Relaxed structures: Fm-3m RbF(100) on P42/nmc HfO2(100)

6 cells of RbF(100) on 5 of HfO2(100), with [01-3] along [02-1]; the film is strained by +0.9% and −2.8% in the plane and +0.7% along its normal. The learned potential PET-MAD placed the film on the substrate, for up to three pairs of terminations. DFT then relaxed up to 6 Å on each side of the interface, with the rest of the substrate held and the rest of the film rigid, and the same atoms of each slab alone.

The interface (42 F, 55 Hf, 110 O and 42 Rb atoms), relaxed in r2SCAN+rVV10:
249
Lattice="-7.1284 5.1523 0 -3.5642 -10.3046 0 0 0 51.2" pbc="T T F"
O -5.348 -6.962 6.646
O -8.911 -4.242 6.581
O -5.346 -4.242 6.581
O -1.782 -4.242 6.581
O -8.912 -1.81 6.646
O -5.348 -1.81 6.646
O -1.783 -1.81 6.646
O -5.346 0.911 6.581
O -1.782 0.911 6.581
O -5.348 3.343 6.646
Hf -3.565 -8.258 6.921
Hf -7.129 -3.106 6.921
Hf -3.565 -3.106 6.921
Hf -7.129 2.046 6.921
Hf -3.565 2.046 6.921
Hf -8.91 -5.628 8.185
Hf -5.346 -5.628 8.185
Hf -8.91 -0.476 8.185
Hf -5.346 -0.476 8.185
Hf -1.782 -0.476 8.185
O -3.563 -9.611 8.433
O -7.127 -4.459 8.433
O -3.563 -4.459 8.433
O -7.127 0.693 8.433
O -3.563 0.693 8.433
O -7.129 -6.992 8.48
O -3.565 -6.992 8.48
O -7.129 -1.839 8.48
O -3.565 -1.839 8.48
O -7.129 3.313 8.48
O -8.912 -6.169 10.246
O -5.348 -6.169 10.246
O -8.912 -1.017 10.246
O -5.348 -1.017 10.246
O -1.784 -1.017 10.246
O -5.346 -8.737 10.402
Hf -3.562 -7.782 10.412
O -8.91 -3.585 10.402
O -5.346 -3.585 10.402
O -1.782 -3.585 10.402
Hf -7.126 -2.63 10.412
Hf -3.562 -2.63 10.412
O -5.346 1.568 10.402
Hf -7.126 2.523 10.412
Hf -3.562 2.522 10.412
O -3.564 -9.266 12.085
O -7.128 -6.69 12.085
O -3.564 -6.69 12.085
Hf -8.911 -5.152 12.085
Hf -5.346 -5.152 12.085
Hf -1.782 -5.152 12.085
O -7.128 -4.114 12.085
O -3.564 -4.114 12.085
O -7.128 -1.538 12.085
O -3.564 -1.538 12.085
Hf -5.346 0 12.085
Hf -1.782 0 12.085
O -7.128 1.038 12.085
O -3.564 1.038 12.085
O -7.128 3.614 12.085
O -5.346 -8.767 13.867
Hf -3.564 -7.729 13.867
O -8.911 -6.191 13.867
O -5.346 -6.191 13.867
O -8.911 -3.615 13.867
O -5.346 -3.615 13.867
O -1.782 -3.615 13.867
Hf -7.129 -2.576 13.867
Hf -3.564 -2.576 13.867
O -8.911 -1.038 13.867
O -5.346 -1.038 13.867
O -1.782 -1.038 13.867
O -5.346 1.538 13.867
Hf -7.128 2.576 13.867
Hf -3.564 2.576 13.867
O -3.564 -9.266 15.65
O -7.128 -6.69 15.65
O -3.564 -6.69 15.65
Hf -8.911 -5.152 15.65
Hf -5.346 -5.152 15.65
Hf -1.782 -5.152 15.65
O -7.128 -4.114 15.65
O -3.564 -4.114 15.65
O -7.128 -1.538 15.65
O -3.564 -1.538 15.65
Hf -5.346 0 15.65
Hf -1.782 0 15.65
O -7.128 1.038 15.65
O -3.564 1.038 15.65
O -7.128 3.614 15.65
O -5.346 -8.767 17.432
Hf -3.564 -7.729 17.432
O -8.911 -6.191 17.432
O -5.346 -6.191 17.432
O -8.911 -3.615 17.432
O -5.346 -3.615 17.432
O -1.782 -3.615 17.432
Hf -7.129 -2.576 17.432
Hf -3.564 -2.576 17.432
O -8.911 -1.038 17.432
O -5.346 -1.038 17.432
O -1.782 -1.038 17.432
O -5.346 1.538 17.432
Hf -7.128 2.576 17.432
Hf -3.564 2.576 17.432
O -3.564 -9.266 19.214
O -7.128 -6.69 19.214
O -3.564 -6.69 19.214
Hf -8.911 -5.152 19.214
Hf -5.346 -5.152 19.214
Hf -1.782 -5.152 19.214
O -7.128 -4.114 19.214
O -3.564 -4.114 19.214
O -7.128 -1.538 19.214
O -3.564 -1.538 19.214
Hf -5.346 0 19.214
Hf -1.782 0 19.214
O -7.128 1.038 19.214
O -3.564 1.038 19.214
O -7.128 3.614 19.214
Hf -3.564 -7.759 20.931
O -8.908 -3.58 20.939
O -5.349 -3.588 20.936
O -1.794 -3.58 20.861
Hf -7.128 -2.614 20.926
Hf -3.563 -2.626 20.911
O -5.337 1.566 20.901
Hf -7.133 2.497 20.871
Hf -3.562 2.547 20.924
O -5.343 -8.76 20.999
O -8.856 -6.157 21.026
O -5.334 -6.173 21.044
O -5.368 -1.025 21.035
O -1.805 -1.021 21.003
O -8.931 -1.01 21.059
O -7.169 0.817 22.72
O -7.117 3.446 22.697
O -7.137 -6.9 22.82
O -3.583 -6.895 22.85
O -7.155 -1.737 22.845
O -3.526 -1.722 22.801
O -3.514 -9.509 22.856
O -7.103 -4.354 22.888
O -3.515 -4.341 22.883
O -3.623 0.79 22.852
Hf -8.883 -5.499 23.026
Hf -5.37 -0.359 23.012
Hf -1.769 -0.313 22.968
Hf -5.333 -5.515 23.079
Hf -8.928 -0.383 23.086
Hf -7.133 2.19 24.225
Hf -3.538 -8.161 24.446
Hf -3.531 -2.902 24.432
Hf -3.583 2.135 24.423
Hf -7.09 -2.991 24.46
O -5.309 -1.643 24.591
O -1.672 -1.601 24.604
O -1.799 1.053 24.566
O -5.409 3.483 24.612
O -5.434 -6.765 24.687
O -8.875 -4.136 24.726
O -5.267 -4.114 24.683
O -1.709 -4.097 24.734
O -8.954 -1.646 24.703
O -5.476 1.003 24.668
F -3.838 -8.069 26.52
F -3.698 1.932 26.535
F -6.886 -3.031 26.553
F -3.418 -2.604 26.571
Rb -3.583 -5.368 26.715
Rb -7.672 -5.763 26.798
Rb -5.577 -0.686 27.033
Rb -1.813 0.076 27.028
Rb -7.831 2.157 27.588
Rb -8.961 -2.962 28.013
F -8.216 -0.369 28.019
F -6.508 4.517 27.995
Rb -4.743 -7.273 30.522
Rb -2.978 -2.108 30.531
F -5.54 -1.17 30.503
F -2.133 0.476 30.466
Rb -4.731 1.444 30.451
F -7.452 2.208 30.474
F -7.317 -6.314 30.558
Rb -10.083 -5.548 30.584
F -3.879 -4.692 30.551
Rb -6.443 -3.755 30.559
Rb -8.276 -0.356 30.623
F -9.175 -2.955 30.677
F -4.718 -7.228 33.351
Rb -7.392 -6.369 33.351
F -10.065 -5.511 33.351
Rb -3.827 -4.652 33.351
F -6.5 -3.793 33.351
Rb -9.174 -2.935 33.351
F -2.936 -2.076 33.351
Rb -5.609 -1.217 33.351
F -8.283 -0.358 33.351
Rb -2.045 0.5 33.351
F -4.718 1.359 33.351
Rb -7.392 2.218 33.351
Rb -4.718 -7.228 36.165
F -7.392 -6.369 36.165
Rb -10.065 -5.511 36.165
F -3.827 -4.652 36.165
Rb -6.5 -3.793 36.165
F -9.174 -2.935 36.165
Rb -2.936 -2.076 36.165
F -5.609 -1.217 36.165
Rb -8.283 -0.358 36.165
F -2.045 0.5 36.165
Rb -4.718 1.359 36.165
F -7.392 2.218 36.165
F -4.718 -7.228 38.978
Rb -7.392 -6.369 38.978
F -10.065 -5.511 38.978
Rb -3.827 -4.652 38.978
F -6.5 -3.793 38.978
Rb -9.174 -2.935 38.978
F -2.936 -2.076 38.978
Rb -5.609 -1.217 38.978
F -8.283 -0.358 38.978
Rb -2.045 0.5 38.978
F -4.718 1.359 38.978
Rb -7.392 2.218 38.978
Rb -4.71 -7.22 41.787
F -7.392 -6.361 41.82
Rb -10.056 -5.503 41.787
F -3.827 -4.643 41.82
Rb -6.492 -3.785 41.787
F -9.174 -2.926 41.82
Rb -2.928 -2.068 41.787
F -5.609 -1.208 41.82
Rb -8.274 -0.35 41.787
F -2.045 0.509 41.82
Rb -4.71 1.367 41.787
F -7.392 2.226 41.82
F -4.721 -7.226 44.553
Rb -7.392 -6.367 44.61
F -10.067 -5.508 44.553
Rb -3.827 -4.65 44.61
F -6.503 -3.791 44.553
Rb -9.174 -2.932 44.61
F -2.939 -2.074 44.553
Rb -5.609 -1.215 44.61
F -8.285 -0.356 44.553
Rb -2.045 0.502 44.61
F -4.721 1.361 44.553
Rb -7.392 2.22 44.61

The strained slab of Fm-3m RbF(100) alone (42 F and 42 Rb atoms), relaxed in r2SCAN+rVV10:
84
Lattice="-7.1284 5.1523 0 -3.5642 -10.3046 0 0 0 30.24" pbc="T T F"
F -4.704 -7.227 6.732
Rb -7.376 -6.368 6.674
F -10.051 -5.509 6.732
Rb -3.811 -4.651 6.674
F -6.487 -3.792 6.732
Rb -9.158 -2.933 6.674
F -2.922 -2.074 6.732
Rb -5.593 -1.216 6.674
F -8.269 -0.357 6.732
Rb -2.029 0.501 6.674
F -4.704 1.361 6.732
Rb -7.376 2.219 6.674
Rb -4.702 -7.228 9.501
F -7.378 -6.368 9.469
Rb -10.048 -5.51 9.501
F -3.814 -4.65 9.469
Rb -6.484 -3.793 9.501
F -9.16 -2.933 9.469
Rb -2.92 -2.075 9.501
F -5.596 -1.216 9.469
Rb -8.266 -0.358 9.501
F -2.032 0.502 9.469
Rb -4.702 1.36 9.501
F -7.378 2.219 9.469
F -4.701 -7.229 12.308
Rb -7.374 -6.37 12.308
F -10.047 -5.511 12.308
Rb -3.81 -4.653 12.308
F -6.483 -3.794 12.308
Rb -9.156 -2.935 12.308
F -2.919 -2.077 12.308
Rb -5.592 -1.218 12.308
F -8.265 -0.359 12.308
Rb -2.028 0.5 12.308
F -4.701 1.358 12.308
Rb -7.374 2.217 12.308
Rb -4.701 -7.229 15.121
F -7.374 -6.37 15.121
Rb -10.047 -5.511 15.121
F -3.81 -4.653 15.121
Rb -6.483 -3.794 15.121
F -9.156 -2.935 15.121
Rb -2.919 -2.077 15.121
F -5.592 -1.218 15.121
Rb -8.265 -0.359 15.121
F -2.028 0.5 15.121
Rb -4.701 1.358 15.121
F -7.374 2.217 15.121
F -4.701 -7.229 17.934
Rb -7.374 -6.37 17.934
F -10.047 -5.511 17.934
Rb -3.81 -4.653 17.934
F -6.483 -3.794 17.934
Rb -9.156 -2.935 17.934
F -2.919 -2.077 17.934
Rb -5.592 -1.218 17.934
F -8.265 -0.359 17.934
Rb -2.028 0.5 17.934
F -4.701 1.358 17.934
Rb -7.374 2.217 17.934
Rb -4.692 -7.221 20.743
Rb -10.039 -5.503 20.743
Rb -6.474 -3.786 20.743
Rb -2.91 -2.068 20.743
Rb -8.257 -0.351 20.743
Rb -4.692 1.367 20.743
F -7.374 -6.361 20.777
F -3.81 -4.644 20.777
F -9.156 -2.927 20.777
F -5.592 -1.209 20.777
F -2.028 0.508 20.777
F -7.374 2.226 20.777
F -4.704 -7.226 23.509
F -10.05 -5.509 23.509
F -6.486 -3.792 23.509
F -2.921 -2.074 23.509
F -8.268 -0.357 23.509
F -4.704 1.361 23.509
Rb -7.374 -6.368 23.567
Rb -3.81 -4.651 23.567
Rb -9.156 -2.933 23.567
Rb -5.592 -1.216 23.567
Rb -2.028 0.502 23.567
Rb -7.374 2.219 23.567
